Relaxed structures: Ta3Sb on amorphous HfO2

The learned potential PET-MAD made the oxide and the electrode by melting and quenching. DFT then relaxed the atoms toward forces of 0.1 eV/Å.

A periodic stack of oxide and electrode (Hf42O84Sb15Ta43), relaxed in r2SCAN:
184
Lattice="10.5 0 0 0 10.5 0 0 0 26.7294" pbc="T T T"
Hf 2.486 2.03 0.199
O 8.106 3.545 0.432
O 1.171 6.041 0.388
Hf 6.158 3.006 0.565
Hf 5.475 7.127 0.607
Hf 4.974 10.483 0.759
O 1.013 8.605 0.897
O 3.874 8.744 0.902
O 3.664 6.312 1.016
O 6.476 8.998 0.975
O 9.32 5.615 1.211
O 9.114 8.387 1.343
O 4.365 1.913 1.37
O 1.829 0.625 1.558
Hf 10.088 3.752 1.583
Hf 10.269 10.154 1.667
O 1.656 3.198 1.875
O 6.888 6.42 1.911
Hf 0.08 7.003 2.031
Hf 3.258 4.597 2.065
O 9.966 1.785 2.222
O 5.238 4.181 2.153
O 6.81 2.274 2.483
Hf 7.521 8.359 2.768
O 8.394 10.279 2.767
O 5.024 10.427 2.752
O 0.46 5.149 3.11
O 1.913 7.613 3.137
Hf 3.511 9 3.192
Hf 1.629 1.612 3.38
Hf 6.81 4.775 3.412
O 5.124 7.894 3.395
Hf 5.1 1.871 3.538
O 8.651 3.8 3.547
O 9.109 7.329 3.631
Hf 8.441 1.584 3.681
O 3.276 2.927 3.736
O 0.569 10.22 3.668
O 3.317 5.469 3.808
O 3.165 0.412 4.245
O 0.332 2.435 4.627
O 5.601 3.742 4.663
O 6.821 6.232 4.702
O 6.611 1.171 4.775
O 7.161 8.722 4.761
Hf 10.445 4.345 4.902
Hf 2.224 6.772 5.019
O 3.349 8.478 5.202
O 9.031 0.64 5.377
Hf 3.745 4.103 5.479
O 0.475 7.666 5.534
Hf 5.371 7.616 5.554
Hf 0.113 9.692 5.599
O 1.728 4.82 5.708
Hf 8.556 7.115 5.686
O 9.224 5.323 6.04
O 4.099 6.109 6.047
Hf 7.31 10.225 6.063
O 3.818 2.17 6.239
Hf 3.499 0.235 6.269
O 5.278 9.688 6.305
O 8.972 8.929 6.524
O 1.6 10.393 6.622
O 6.809 7.283 7.056
Sb 9.735 2.552 8.672
Sb 7.519 10.043 8.906
Ta 6.778 7.143 9.116
Sb 4.178 5.055 9.281
Sb 1.354 6.914 9.304
Sb 7.141 4.392 9.839
Ta 1.362 4.147 10.002
Ta 4.229 7.866 9.986
Ta 9.367 8.049 10.048
Sb 2.211 1.286 10.212
Ta 4.717 0.063 10.494
Ta 9.725 0.322 10.555
Ta 7.118 1.674 10.65
Ta 1.84 8.957 11.149
Ta 4.458 2.937 11.177
Ta 9.547 3.389 11.369
Ta 6.958 9.078 11.435
Ta 3.001 6.043 11.873
Ta 8.215 6.223 11.897
Ta 0.356 6.083 12.086
Ta 5.617 6.129 12.074
Ta 1.716 3.391 12.467
Ta 4.343 8.66 12.616
Ta 9.666 8.81 12.583
Ta 6.929 3.509 12.651
Ta 3.046 0.767 13.166
Sb 0.252 1.083 13.24
Ta 5.589 0.781 13.26
Ta 8.117 0.873 13.38
Ta 4.281 3.751 13.814
Ta 1.751 8.191 13.868
Ta 9.505 3.905 14.012
Ta 6.991 8.343 14.044
Ta 1.684 5.325 14.541
Ta 9.57 6.806 14.603
Ta 6.939 5.428 14.727
Ta 4.316 6.647 14.652
Ta 1.688 2.729 15.278
Ta 9.576 9.364 15.348
Ta 6.88 2.82 15.446
Ta 4.408 9.232 15.529
Ta 4.119 1.409 15.795
Sb 1.692 10.387 15.871
Ta 6.834 0.134 16.005
Ta 9.531 1.483 15.952
Ta 4.121 4.305 16.452
Ta 9.287 4.758 16.513
Ta 1.907 7.26 16.514
Ta 7.151 7.645 16.699
Sb 1.501 4.519 17.483
Sb 4.593 6.943 17.608
Sb 9.846 7.389 17.588
Ta 6.641 4.965 17.791
Sb 5.465 2.23 18.046
Sb 8.665 10.127 18.149
Sb 8.473 2.78 18.187
Sb 2.987 9.212 18.332
Ta 5.756 9.687 18.481
O 2.184 1.269 19.793
O 6.685 5.202 19.816
O 6.627 8.516 20.117
Hf 0.779 2.557 20.356
O 5.016 10.477 20.475
O 1.237 4.46 20.736
Hf 7.72 6.897 20.695
O 9.613 7.791 20.953
O 9.589 2.096 21.12
Hf 3.505 1.111 21.228
O 4.115 3.162 21.217
Hf 5.797 4.36 21.479
O 9.066 5.463 21.524
Hf 0.477 6.3 21.497
Hf 6.296 9.595 21.794
O 8.309 10.271 21.767
O 2.587 6.269 21.904
O 1.791 2.259 22.125
O 6.341 6.178 22.067
O 2.597 9.784 22.233
O 7.322 3.467 22.331
Hf 2.613 4.166 22.39
Hf 8.284 1.623 22.533
O 6.264 1.023 22.602
O 7.658 8.069 22.618
O 0.783 7.86 22.832
O 4.897 8.305 22.771
Hf 9.582 9.017 22.809
O 4.517 4.788 23.14
Hf 2.865 7.887 23.095
O 0.505 5.076 23.199
Hf 8.803 4.709 23.335
O 3.885 1.199 23.387
O 0.043 0.293 23.577
O 9.409 2.901 23.843
Hf 2.217 0.271 24
Hf 6.297 7.271 23.966
O 2.499 3.79 24.391
O 7.202 5.424 24.372
O 8.01 0.876 24.54
Hf 5.606 1.05 24.541
O 9.077 8.725 24.699
O 2.362 6.427 24.829
O 6.155 9.492 24.769
O 2.512 8.977 24.865
Hf 4.362 4.718 25.137
Hf 9.894 1.517 25.209
O 9.547 5.435 25.179
O 5.49 2.971 25.256
Hf 1.018 4.96 25.27
O 4.755 6.862 25.318
O 1.33 1.125 25.584
O 3.843 0.708 25.884
O 7.211 7.402 25.99
Hf 7.838 9.518 25.972
O 0.299 3.246 26.402
Hf 7.972 5.55 26.42
O 6.484 0.967 26.606
O 5.927 5.041 26.626
Hf 2.418 7.639 26.552
O 9.347 0.295 26.725
O 3.265 3.931 26.726

A periodic stack of oxide and electrode (Hf42O84Sb15Ta43), relaxed in r2SCAN:
184
Lattice="10.5 0 0 0 10.5 0 0 0 26.6572" pbc="T T T"
O 3.004 7.813 0.278
Hf 1.105 1.119 0.444
Hf 4.613 6.051 0.385
Hf 7.434 3.982 0.501
O 0.837 9.548 0.534
O 9.169 7.662 0.677
O 7.306 9.482 0.752
Hf 3.83 2.825 0.902
O 6.674 5.835 0.874
O 9.453 0.886 0.99
O 3.076 0.761 1.119
O 5.671 1.45 1.108
Hf 1.027 7.655 1.107
O 1.808 3.357 1.418
O 5.214 7.748 1.539
Hf 4.061 9.514 1.549
Hf 7.253 7.659 1.719
O 4.081 4.84 1.942
O 7.432 3.135 2.342
O 0.907 0.829 2.595
O 9.869 3.487 2.562
O 1.21 6.291 2.66
O 10.33 8.577 2.814
O 2.609 8.656 2.77
Hf 9.543 1.513 2.927
O 4.288 2.582 2.945
Hf 6.079 1.575 3.124
O 7.824 0.484 3.161
Hf 1.155 4.221 3.251
O 8.126 6.195 3.292
O 4.876 10.269 3.295
O 7.028 8.442 3.558
Hf 4.526 4.374 3.941
Hf 1.145 9.828 3.902
Hf 8.364 4.221 4.016
O 5.119 6.34 4.126
Hf 10.057 7.032 4.101
Hf 2.96 7.127 4.156
O 2.717 5.147 4.363
O 6.328 3.412 4.53
O 10.231 5.061 4.492
O 1.435 2.75 4.553
O 9.962 0.151 4.734
O 8.954 2.482 4.82
Hf 7.931 9.796 4.838
O 1.218 7.921 4.888
O 2.62 0.242 5.062
Hf 6.88 6.941 5.104
O 6.277 0.863 5.179
O 8.79 7.952 5.312
Hf 4.613 10.005 5.466
O 3.649 8.252 5.63
O 4.052 3.271 5.691
O 7.799 5.209 5.81
Hf 2.476 2.027 5.997
O 6.333 8.769 5.973
Hf 5.89 2.539 6.403
Hf 9.504 1.592 6.558
O 8.341 10.471 6.733
O 4.369 1.123 6.798
O 7.861 2.7 7.249
Sb 4.813 5.814 7.242
O 0.911 1.94 7.265
Sb 1.094 6.307 7.385
Ta 7.323 4.978 7.813
Ta 3.448 8.2 7.85
Ta 6.141 8.354 8.088
Sb 0.625 9.344 8.183
Ta 4.546 0.085 8.532
Ta 8.41 9.85 8.675
Ta 9.157 7.14 8.865
Sb 9.865 4.391 9.081
Ta 8.239 2.119 9.348
Sb 2.441 4.459 9.289
Ta 0.551 1.568 9.393
Sb 5.636 2.972 9.436
Ta 5.025 5.719 10.003
Ta 1.75 7.32 9.987
Ta 2.413 10.03 10.168
Ta 6.402 0.17 10.412
Ta 3.298 2.241 10.732
Ta 4.386 8.238 10.72
Ta 7.212 7.552 10.759
Ta 7.75 4.585 10.922
Ta 9.834 9.218 11.129
Ta 10.171 6.396 11.438
Ta 0.432 3.542 11.627
Ta 2.808 5.585 11.948
Ta 8.947 1.467 12.026
Sb 1.208 0.79 12.292
Ta 4.05 0.139 12.389
Ta 6.148 2.309 12.409
Ta 5.589 5.226 12.73
Ta 7.176 9.888 12.749
Ta 1.91 8.278 12.828
Ta 8.276 7.201 13.243
Ta 3.248 2.903 13.406
Ta 8.39 4.225 13.536
Ta 4.983 8.102 13.512
Ta 0.688 5.471 13.852
Ta 9.937 9.758 14.017
Ta 0.34 2.521 14.354
Ta 7.981 1.442 14.691
Ta 3.47 5.691 14.718
Ta 2.406 0.013 14.764
Ta 5.162 0.671 14.865
Ta 5.798 3.533 14.981
Ta 6.605 6.182 15.241
Sb 7.205 9.006 15.492
Ta 9.296 6.73 15.732
Sb 1.429 7.785 15.684
Ta 4.215 8.123 16.009
Ta 3.26 2.464 16.075
Ta 8.859 3.847 16.072
Sb 10.248 0.794 16.498
Sb 1.214 4.436 16.546
Sb 6.563 1.958 17.181
Sb 4.865 5.324 17.248
Sb 3.704 0.031 17.349
Sb 7.946 5.727 17.946
O 1.088 0.487 19.698
O 3.337 5.681 19.82
O 4.062 1.973 19.851
O 0.404 7.024 20.01
Hf 1.5 5.298 20.059
Hf 0.809 9.097 20.247
O 9.323 9.433 20.176
O 1.401 3.303 20.538
Hf 5.185 5.843 20.536
O 5.207 7.826 20.516
O 6.082 3.951 20.736
Hf 2.402 1.467 20.76
O 7.909 1.894 20.932
Hf 5.731 1.921 21.005
O 6.236 10.415 21.017
O 2.661 9.607 21.115
O 9.673 4.792 21.207
O 7.339 6.075 21.528
Hf 4.611 9.353 21.547
Hf 8.278 10.383 21.497
Hf 9.27 6.994 21.6
Hf 7.817 3.981 21.92
O 1.818 5.391 22.041
O 0.27 8.535 22.11
O 4.124 1.048 22.223
O 7.858 8.408 22.345
Hf 0.567 3.756 22.449
O 4.64 5.978 22.455
O 1.603 1.942 22.734
O 6.528 2.437 22.867
O 9.594 0.349 23.012
O 9.288 3.147 23.253
Hf 6.485 6.999 23.337
O 9.555 6.266 23.383
O 5.054 8.656 23.364
O 6.921 4.883 23.705
O 3.941 3.594 23.758
Hf 3.044 5.576 23.794
Hf 0.61 9.551 23.791
Hf 3.195 1.625 24.027
O 2.269 7.426 24.077
O 1.296 4.402 24.234
O 2.576 10.127 24.313
Hf 5.815 3.378 24.428
Hf 9.212 1.749 24.698
O 5.042 1.439 24.931
O 4.733 6.622 25.006
O 7.425 7.309 25.033
Hf 3.699 8.473 24.959
O 10.068 8.458 25.012
O 8.051 0.082 25.18
O 0.171 0.42 25.304
Hf 9.227 6.571 25.319
O 7.44 2.509 25.673
O 2.516 2.294 25.885
O 10.436 2.673 26.063
O 3.054 4.988 26.089
Hf 6.329 0.455 26.156
Hf 1.147 4.285 26.216
O 8.943 4.814 26.277
O 4.825 9.627 26.267
O 0.624 6.222 26.428
O 5.404 3.915 26.492
Hf 9.236 9.618 26.584

A periodic stack of oxide and electrode (Hf42O84Sb15Ta43), relaxed in r2SCAN:
184
Lattice="10.5 0 0 0 10.5 0 0 0 26.8856" pbc="T T T"
Hf 6.144 1.602 0.131
Hf 8.724 9.271 0.242
Hf 6.024 6.57 0.329
O 10.149 7.768 0.461
O 2.341 0.145 0.615
O 1.924 5.14 0.84
O 2.133 7.913 0.95
O 4.89 0.121 1.028
O 7.192 8.26 1.165
O 7.583 0.453 1.273
O 9.99 4.59 1.336
O 7.455 5.328 1.394
O 4.554 5.469 1.485
O 4.672 8.107 1.521
O 0.415 2.016 1.623
O 3.188 2.846 1.629
O 5.946 2.747 1.729
O 9.949 9.902 1.881
Hf 1.27 3.8 2.228
Hf 6.173 9.605 2.425
Hf 3.127 0.682 2.509
Hf 0.583 8.274 2.451
Hf 9.081 1.105 2.651
Hf 4.749 3.786 2.854
Hf 8.782 5.114 2.899
Hf 4.134 6.915 3.079
O 1.913 9.718 3.125
O 9.514 6.989 3.183
O 8.669 3.038 3.306
O 2.019 6.865 3.258
O 4.617 10.412 3.603
O 2.771 4.234 3.695
O 7.768 10.366 3.731
O 0.272 4.546 3.838
O 5.637 8.168 3.808
O 5.329 5.423 3.984
O 2.212 1.507 4.135
O 9.961 1.101 4.506
O 4.885 2.692 4.506
O 10.458 8.84 4.527
O 8.528 5.22 4.916
Hf 1.92 5.8 4.978
O 3.649 7.075 5.129
Hf 1.218 10.312 5.109
Hf 9.537 3.3 5.276
Hf 9.352 7.193 5.287
Hf 2.837 2.88 5.533
Hf 4.808 9.137 5.475
Hf 8.461 0.038 5.692
O 2.914 9.657 5.816
O 6.257 0.028 5.941
O 8.032 2.06 6.026
O 0.886 3.125 5.985
O 0.517 6.593 6.032
Hf 5.097 5.731 6.07
Hf 5.851 2.058 6.187
O 3.249 4.786 6.175
O 5.926 7.552 6.319
O 8.291 8.592 6.277
O 3.942 1.855 6.747
O 5.96 4.021 6.77
O 10.38 10.436 6.824
Sb 8.678 5.411 7.924
Ta 7.129 7.919 7.989
Sb 2.884 0.611 8.933
Ta 6.44 4.151 8.853
Sb 4.639 6.375 8.914
Ta 0.048 10.343 8.857
Sb 6.334 1.313 9.066
Sb 0.62 4.795 9.436
Ta 9.082 1.989 9.645
Ta 5.197 9.267 9.552
Ta 9.574 7.375 9.941
Sb 1.662 8.277 9.972
Ta 8.024 9.798 10.35
Ta 1.182 2.204 10.541
Ta 8.431 4.577 10.723
Ta 6.844 7.138 10.673
Ta 4.066 2.072 11.049
Ta 5.448 4.766 11.318
Ta 3.933 7.279 11.431
Ta 6.71 2.241 11.736
Sb 2.801 4.459 11.778
Ta 2.733 10.189 11.784
Ta 5.528 9.511 12.189
Ta 10.48 10.201 12.174
Ta 0.127 4.902 12.381
Ta 9.303 2.255 12.462
Ta 8.883 7.424 12.62
Ta 1.156 7.756 12.865
Ta 1.659 2.264 13.272
Ta 7.774 4.69 13.391
Ta 7.924 9.992 13.415
Ta 5.89 6.785 13.493
Sb 4.402 1.156 13.738
Ta 4.948 3.826 14.031
Sb 3.556 8.038 14.054
Ta 7.223 1.974 14.526
Ta 2.343 5.21 14.507
Ta 1.958 10.296 14.64
Ta 9.985 1.05 14.893
Ta 10.336 6.246 14.866
Ta 10.058 8.882 15.004
Ta 10.058 3.643 15.122
Ta 5.634 9.504 15.25
Ta 7.793 7.382 15.341
Ta 6.821 4.63 15.947
Ta 2.108 2.342 15.977
Ta 4.679 6.472 16.104
Ta 1.967 7.868 16.317
Ta 5.345 1.551 16.433
Ta 7.941 9.931 16.586
Ta 1.595 5.188 16.966
Sb 4.155 3.981 17.093
Sb 8.05 2.157 17.249
Sb 0.362 0.044 17.344
Sb 3.448 10.23 17.295
Sb 9.166 5.311 17.425
Ta 10.181 7.803 17.732
Sb 6.319 7.98 17.765
O 0.243 7.761 19.738
Hf 1.286 9.568 20.008
O 3.198 9.249 20.403
O 3.377 3.711 20.517
O 5.015 6.531 20.474
O 9.755 3.178 20.59
O 1.373 1.087 20.808
O 4.816 1.142 20.823
O 9.819 9.994 20.839
O 6.622 8.609 21.006
O 7.949 1.109 21.146
O 8.507 6.2 21.063
O 6.834 3.836 21.329
Hf 3.674 5.441 21.332
Hf 3.016 2.047 21.443
Hf 4.816 9.601 21.407
Hf 9.961 1.481 21.55
Hf 0.175 7.07 21.62
O 1.928 6.16 21.661
Hf 6.562 6.592 21.693
Hf 8.742 4.325 21.802
Hf 6.332 1.987 21.896
Hf 8.204 9.593 21.989
O 1.294 8.729 22.187
O 3.318 0.434 22.769
O 6.309 10.461 22.827
O 4.981 5.471 22.863
O 9.357 8.053 22.864
O 10.239 5.421 22.956
O 4.605 2.748 23.108
O 1.999 2.866 23.142
O 4.323 8.595 23.098
O 9.657 2.867 23.173
O 9.129 0.365 23.319
O 7.514 5.262 23.415
O 6.852 7.76 23.375
Hf 2.471 9.272 23.67
O 7.072 2.6 23.758
Hf 0.721 4.057 24.202
Hf 5.822 4.211 24.168
Hf 8.539 6.847 24.301
Hf 3.4 1.625 24.5
Hf 6.038 9.266 24.562
O 1.667 0.4 24.803
Hf 8.621 1.676 24.752
O 2.167 5.189 25.218
O 4.193 10.289 25.192
O 2.266 8.098 25.336
O 8.087 8.516 25.372
O 6.965 0.4 25.5
O 10.033 5.75 25.498
O 10.122 3.024 25.652
O 4.769 2.624 25.784
O 5.008 5.17 25.831
O 2.209 2.699 25.866
O 7.448 5.944 25.871
O 5.22 8.021 25.963
O 9.631 0.426 26.177
O 7.628 2.919 26.339
Hf 1.235 6.71 26.46
Hf 0.911 1.244 26.571
Hf 3.417 4.208 26.645
Hf 8.718 4.564 26.69
Hf 3.589 9.054 26.874
